Relaxed structures: amorphous Sb24Si11.5Ga10S54.5

A learned potential made each cell by melting and quenching, and set its density. DFT then relaxed only the atoms.

A cell of the glass (Ga8S44Sb20Si9), relaxed in r2SCAN-D3:
81
Lattice="13.0687 0 0 0 13.0687 0 0 0 13.0687" pbc="T T T"
S 4.202 10.107 0.092
S 7.528 1.486 0.343
Si 5.347 8.33 0.268
S 10.989 7.649 0.365
Sb 5.214 0.681 0.672
S 0.888 1.226 0.945
S 8.892 10.565 1.166
Ga 12.777 6.482 1.273
S 1.393 8.059 1.732
S 4.257 2.524 1.98
S 11.058 2.471 2.019
Ga 10.123 8.917 2.095
Sb 0.641 10.392 2.11
S 5.722 8.066 2.365
Sb 9.212 12.538 2.568
Si 12.87 1.654 2.718
Sb 6.394 12.251 2.897
S 2.992 5.533 2.993
S 12.199 5.383 3.138
S 9.013 7.282 3.168
Sb 4.345 9.669 3.549
S 11.762 9.758 3.452
S 6.278 4.989 3.821
Si 4.424 1.753 3.969
S 12.701 12.987 4.004
S 0.929 2.843 4.09
S 3.13 0.021 4.179
Sb 2.312 7.446 4.32
S 6.394 1.133 4.367
Si 4.298 4.997 4.594
Si 1.313 0.926 4.893
Sb 12.393 6.867 4.978
Sb 8.919 11.008 5.032
S 9.458 4.405 5.093
Sb 8.214 8.013 5.32
S 3.899 3.099 5.519
Sb 7.342 5.31 6.013
S 3.814 6.33 6.142
Sb 5.583 9.158 6.118
S 2.489 10.771 6.492
S 12.585 4.981 6.664
Si 10.63 4.269 6.847
Sb 11.14 11.054 6.821
Sb 6.768 11.681 6.81
S 1.241 1.055 7.024
S 10.759 2.229 7.528
Sb 10.251 8.336 7.453
S 7.196 2.287 7.58
S 0.447 7.894 7.842
Si 2.105 12.356 7.841
Ga 1.916 9.438 8.273
Si 9.014 2.882 8.526
S 9.399 4.97 8.524
S 8.075 8.191 8.609
S 10.254 12.462 8.605
S 0.648 11.355 9.149
S 3.587 12.85 9.277
S 6.056 6.019 9.436
Sb 7.142 10.279 9.355
Sb 6.572 0.937 9.507
S 2.503 5.284 9.481
S 3.782 9.023 9.532
Ga 0.724 6.594 9.688
Ga 4.041 6.706 10.061
S 10.87 9.252 10.239
S 8.827 1.942 10.504
Sb 9.592 11.246 10.628
S 12.131 5.506 10.715
S 5.487 2.736 10.847
Sb 1.83 12.256 11.163
Ga 6.632 6.314 11.547
S 1.126 8.131 11.545
Ga 2.744 9.786 11.466
Si 7.324 2.953 11.879
Ga 12.174 9.054 12.077
S 7.233 8.347 12.36
Sb 0.605 4.78 12.504
S 4.406 6.56 12.506
S 7.982 4.791 12.553
Sb 12.111 2.395 12.835
S 12.677 11.061 13.011

A cell of the glass (Ga8S42Sb18Si9), relaxed in r2SCAN-D3:
77
Lattice="12.8362 0 0 0 12.8362 0 0 0 12.8362" pbc="T T T"
Sb 9.214 4.849 0.032
S 4.134 10.128 0.023
S 3.854 6.642 0.214
Sb 12.332 10.784 0.262
Ga 5.931 5.831 0.549
S 2.244 3.8 0.605
S 11.983 2.645 0.947
Si 4.741 8.348 1.087
S 6.797 7.863 1.217
Ga 5.577 2.24 1.453
Sb 9.925 11.162 1.711
Si 0.519 4.064 1.757
S 12.746 6.14 1.86
Sb 2.585 10.574 1.943
S 7.451 0.859 2.031
S 6.502 4.237 2.032
Sb 6.446 11.373 2.006
S 10.103 8.934 2.718
Sb 12.147 0.004 2.893
S 3.953 1.751 2.943
S 4.105 8.92 3.051
S 9.761 3.235 3.599
Sb 4.212 12.286 3.584
S 0.659 3.744 3.897
Si 0.153 5.834 3.958
S 0.193 10.825 4.2
S 7.39 10.791 4.19
Sb 7.67 2.171 4.252
Si 8.755 9.182 4.321
S 1.818 7.064 4.613
S 11.199 6.391 4.88
S 7.878 7.357 5.013
Sb 11.066 1.753 5.053
S 8.95 0.639 5.688
Si 0.951 11.464 6.04
S 9.727 9.777 6.141
S 1.611 0.631 6.222
Si 2.104 6.387 6.589
S 5.257 0.99 6.677
S 2.27 4.28 6.685
S 6.016 4.277 6.654
S 2.721 10.325 6.684
Si 8.594 8.142 6.881
Ga 11.368 6.121 7.087
Sb 6.459 11.026 7.286
Ga 3.402 12.66 7.353
Si 4.148 4.807 7.528
S 3.978 6.935 7.467
S 11.761 3.995 7.614
S 12.38 10.868 7.574
Si 5.725 2.62 7.99
S 0.606 7.151 7.985
S 9.625 6.897 8.238
S 7.027 8.76 8.172
Ga 1.163 9.412 8.197
Sb 8.475 12.531 8.827
S 7.48 2.183 9.127
Sb 12.65 0.46 9.169
S 4.25 3.515 9.249
S 3.724 12.627 9.605
Sb 5.092 10.517 9.764
Sb 11 3.397 9.865
Sb 10.125 10.117 9.928
S 0.582 2.695 10.301
S 1.588 9.727 10.412
Ga 1.663 12.142 10.585
S 10.955 5.444 11.157
Sb 12.267 8.587 11.206
Sb 10.873 12.545 11.299
Ga 7.003 2.921 11.396
S 7.137 5.255 11.417
Sb 7.226 11.713 11.367
S 8.44 9.544 11.595
S 5.204 1.869 12.102
S 9.001 2.507 12.352
Ga 1.016 2.152 12.508
S 2.028 0.139 12.627

A cell of the glass (Ga8S44Sb20Si9), relaxed in r2SCAN-D3:
81
Lattice="13.0687 0 0 0 13.0687 0 0 0 13.0687" pbc="T T T"
Si 6.245 11.908 0.195
S 4.901 3.59 0.504
S 4.141 11.74 0.533
Sb 8.283 4.931 0.827
S 4.142 7.394 0.786
Sb 10.878 6.113 1.321
S 1.261 5.574 1.357
S 9.079 2.812 1.824
S 12.509 2.2 1.883
Sb 11.296 10.53 1.976
S 6.901 11.815 2.224
Sb 1.809 0.887 2.337
Ga 3.127 6.08 2.478
Si 4.803 11.625 2.57
Ga 0.561 4.054 2.771
Sb 4.77 4.02 2.87
S 7.302 5.284 3.151
Sb 8.966 9.372 3.246
Sb 12.887 8.682 3.421
S 4.301 0.425 3.515
S 3.849 10.024 3.51
S 2.262 2.824 3.711
Si 8.305 3.421 3.697
Sb 10.524 7.081 3.969
S 0.883 12.523 4.107
S 7.021 1.947 4.492
Sb 10.289 12.968 4.633
S 12.696 4.864 4.668
S 2.78 6.832 4.679
S 6.4 8.082 5.207
S 9.711 3.689 5.266
Ga 4.845 9.601 5.548
Sb 12.742 1.045 5.557
Si 1.103 6.027 5.613
Sb 9.611 10.446 5.84
Sb 12.439 10.01 5.924
Sb 3.776 12.838 5.899
S 6.003 11.667 6.063
Sb 8.691 1.661 6.285
S 4.549 1.948 6.731
S 12.804 7.419 6.717
S 3.117 9.605 7.029
Ga 6.894 7.386 7.266
S 1.823 5.001 7.375
S 9.096 7.113 7.447
S 5.434 5.641 7.62
Sb 0.657 12.816 8.013
Ga 6.027 11.427 8.392
S 11.365 4.169 8.57
Si 3.884 1.53 8.705
Ga 9.279 5.418 8.827
Sb 0.163 6.027 8.775
S 11.514 0.338 8.948
Sb 3.889 8.168 8.9
S 6.2 9.116 8.892
S 1.776 1.746 9.047
S 7.911 3.633 9.006
S 8.042 12.255 9.056
S 4.157 12.506 9.188
Si 6.052 4.589 9.378
S 11.047 9.871 9.47
S 4.676 3.023 10.044
Sb 0.465 9.502 10.059
Si 11.392 11.759 10.324
Si 11.129 4.254 10.778
S 10.055 6.04 10.938
S 3.174 9.582 10.925
S 2.696 5.867 11.039
S 6.272 5.919 11.024
Si 8.011 12.132 11.153
S 0.248 11.616 11.274
S 10.141 2.582 11.63
S 0 4.15 11.627
S 10.034 12.27 11.901
S 7.084 10.395 12.014
S 0.155 8.05 12.09
S 6.898 0.561 12.204
Ga 2.58 7.769 12.18
Sb 12.392 1.927 12.394
Ga 4.479 5.491 12.401
Sb 10.891 8.622 12.972

A cell of the glass (Ga8S43Sb18Si9), relaxed in r2SCAN-D3:
78
Lattice="12.8912 0 0 0 12.8912 0 0 0 12.8912" pbc="T T T"
Sb 1.687 0.753 0.094
S 3.006 9.745 0.149
S 0.342 7.53 0.285
Sb 4.375 12.607 0.42
S 5.667 2.051 0.453
S 9.194 3.753 0.845
Si 1.274 5.661 0.799
S 10.715 0.073 1.257
Si 1.956 8.371 1.439
S 10.041 9.252 1.442
Ga 9.069 11.302 1.356
S 12.804 4.327 1.716
S 2.988 6.52 1.839
Sb 10.604 5.529 1.908
Sb 12.591 11.196 2.114
S 1.263 0.164 2.45
Ga 5.196 3.155 2.479
S 3.044 2.856 2.723
Sb 8.111 1.71 2.878
S 4.643 10.442 3.161
S 1.306 9.112 3.311
Si 9.243 9.067 3.42
S 7.002 3.843 3.493
Sb 11.172 1.086 3.626
S 8.424 11.113 3.65
S 7.751 7.625 3.753
S 10.246 4.789 4.223
S 11.668 11.685 4.333
S 6.123 0.739 4.407
Ga 6.207 11.271 4.412
S 10.863 8.515 4.674
Ga 3.238 9.498 4.657
Si 2.604 3.032 4.829
S 0.574 3.616 5.039
Ga 9.444 6.755 5.032
S 4.497 7.785 5.412
S 4.069 4.275 5.687
S 2.47 1.147 5.847
Ga 3.103 6.25 6.033
S 2.206 10.637 6.3
Si 6.511 0.536 6.537
Si 0.744 2.174 6.632
S 0.985 6.592 6.601
S 11.751 1.163 6.67
S 6.243 11.332 6.717
S 8.393 1.478 6.987
Sb 9.678 10.915 7.085
S 8.853 7.201 7.361
S 10.426 4.049 7.644
S 5.301 1.669 7.889
S 7.027 4.663 7.87
Sb 12.236 11.936 7.929
Sb 10.938 8.559 8.061
Si 7.173 2.611 8.331
Sb 3.332 9.815 8.267
S 1.169 2.905 8.544
Si 9.007 5.328 8.472
Si 1.355 6.718 8.679
S 3.306 5.839 8.971
Ga 12.122 3.914 9.211
S 1.378 8.744 9.399
Sb 8.378 11.913 9.439
Sb 2.649 12.263 9.706
S 12.637 6.051 9.86
S 7.561 2.403 10.48
S 9.162 5.826 10.523
Sb 11.024 12.119 10.599
S 11.358 2.656 10.919
Sb 10.671 9.189 10.893
S 4.821 12.317 10.925
Sb 7.819 9.642 11.039
Sb 5.186 3.164 11.164
Sb 3.517 6.45 11.373
Ga 9.557 3.784 11.46
S 5.723 5.423 11.793
Sb 1.121 11.028 11.845
S 2.112 4.522 12.093
S 7.606 11.588 12.626

A cell of the glass (Ga8S45Sb20Si10), relaxed in r2SCAN-D3:
83
Lattice="13.1688 0 0 0 13.1688 0 0 0 13.1688" pbc="T T T"
Sb 2.064 0.961 0.396
Si 10.495 10.992 0.411
Sb 8.984 6.039 0.555
S 12.845 8.177 0.582
S 12.484 11.674 0.586
Ga 7.331 12.558 0.56
S 6.481 1.453 0.808
S 9.522 12.803 0.813
S 9.283 3.596 0.872
S 3.087 3.137 1.075
S 9.661 9.413 1.652
Ga 0.294 10.102 1.847
S 6.078 11.098 1.751
Si 11.384 8.262 2.182
S 2.422 10.665 2.185
S 12.794 3.137 2.446
S 1.46 5.884 2.462
Si 1.751 3.8 2.592
S 10.64 6.335 2.753
Sb 4.804 8.258 2.817
S 6.234 4.051 3.074
S 7.118 7.468 3.157
Ga 12.671 5.368 3.472
S 12.504 9.158 3.692
S 0.286 12.837 3.944
S 3.77 0.059 3.954
Si 2.202 11.819 3.994
S 9.332 2.986 4.097
Sb 5.924 11.932 4.087
Si 6.179 5.875 4.2
Ga 0.323 1.914 4.324
S 2.25 3.033 4.516
S 4.197 6.522 4.488
S 4.831 9.821 4.722
Si 7.362 3.465 4.763
S 9.652 13.007 5.123
S 6.285 1.816 5.632
S 12.948 5.819 5.637
S 8.346 10.124 5.641
Si 10.088 1.809 5.703
S 2.006 10.582 5.742
S 7.248 5.247 5.938
S 12.106 2.32 6.061
Sb 13.061 11.614 6.6
Sb 6.53 9.216 6.945
Sb 10.934 5.45 6.976
Sb 9.699 11.684 7.191
Sb 5.235 11.819 7.431
Si 7.207 1.725 7.542
S 9.171 2.512 7.536
S 10.895 7.591 8.037
Sb 1.158 0.433 8.209
Sb 1.774 7.009 8.182
S 7.412 12.841 8.245
Sb 1.739 4.099 8.316
S 5.967 2.859 8.842
S 12.981 10.303 8.8
S 5.22 6.491 9.02
Sb 12.216 3.617 9.087
S 8.065 9.047 9.09
Sb 11.686 0.729 9.23
Ga 12.77 7.935 9.295
Sb 3.845 10.206 9.449
S 8.514 5.293 9.457
Ga 7.14 7.071 9.995
Si 7.394 3.709 10.248
Sb 1.406 11.592 10.222
Sb 3.391 7.108 10.526
S 8.563 2.082 11.031
Sb 2.778 4.267 11.016
Ga 7.979 9.727 11.28
S 0.889 1.808 11.574
Ga 11.773 8.17 11.585
S 10.255 10.213 11.562
S 6.85 11.734 11.575
S 3.718 0.204 11.866
Sb 12.339 3.636 12.005
S 10.617 6.198 11.979
S 6.419 4.309 12.073
S 0.87 5.366 12.073
S 7.012 7.904 12.135
Sb 4.495 11.03 12.14
Si 7.711 2.771 12.882

A cell of the glass (Ga8S44Sb20Si9), relaxed in r2SCAN-D3:
81
Lattice="13.0687 0 0 0 13.0687 0 0 0 13.0687" pbc="T T T"
S 12.353 5.758 0.041
S 8.031 6.296 0.084
Sb 4.339 12.186 0.062
Sb 8.435 3.963 0.705
S 9.568 11.5 0.966
S 11.862 2.343 1.115
Ga 1.06 2.467 1.179
Ga 11.026 9.885 1.55
Ga 1.12 11.823 1.615
S 2.594 4.058 1.761
S 2.929 10.498 1.782
S 7.899 1.143 2.201
Sb 10.863 4.195 2.403
S 1.732 0.774 2.619
Sb 4.203 1.366 2.634
Sb 6.905 11.284 2.566
Sb 10.062 0.011 2.805
S 7.029 4.318 2.751
S 10.434 8.127 2.904
S 12.496 11.056 2.971
S 1.067 7.432 3.057
S 6.817 8.935 3.262
Si 7.864 2.675 3.758
Ga 3.366 10.87 4.03
S 5.097 12.395 4.08
Ga 12.22 7.501 4.254
Ga 8.8 9.175 4.272
S 9.897 2.913 4.351
S 8.637 11.576 4.369
S 1.094 3.249 4.719
Si 1.9 7.914 4.933
S 3.761 8.854 4.99
Sb 4.429 3.11 5.06
Ga 0.095 11.007 5.345
S 2.02 12.042 5.38
S 6.754 2.223 5.494
S 11.789 5.721 5.577
Si 0.611 4.893 6.033
S 0.143 8.83 5.969
Sb 6.357 6.126 6.226
S 2.274 6.238 6.209
S 9.461 8.384 6.195
S 11.69 12.272 6.476
Sb 1.228 1.768 6.706
S 3.678 1.709 6.923
Sb 8.74 5.108 7.524
Sb 7.342 8.554 7.472
S 9.617 1.57 7.718
S 0.519 3.887 7.897
S 6.832 12.718 7.898
Sb 4.78 4.945 8.342
S 4.372 10.639 8.33
Si 11.68 12.009 8.619
Si 8.661 0.041 8.856
S 9.735 11.263 9.039
S 13.003 10.51 9.352
Si 5.771 11.721 9.457
Sb 8.595 7.095 9.626
S 12.202 0.751 9.715
Si 10.379 1.936 9.713
Sb 7.201 4.272 9.725
S 12.558 6.936 9.995
Sb 5.653 6.987 10.104
Sb 3.098 9.597 10.191
S 10.543 3.872 10.399
S 4.95 0.219 10.683
S 7.017 10.512 10.702
S 8.745 0.973 10.773
Sb 0.08 4.703 10.933
Sb 2.508 12.416 10.957
S 2.562 5.636 11.581
Ga 12.83 10.397 11.64
Si 12.597 7.539 12.025
S 1.94 2.262 12.129
Sb 5.257 9.631 12.159
S 11.018 9.054 12.388
S 5.206 3.662 12.515
S 1.171 8.796 12.497
Si 3.097 3.965 12.722
S 0.111 12.321 12.728
Sb 5.563 6.13 12.873
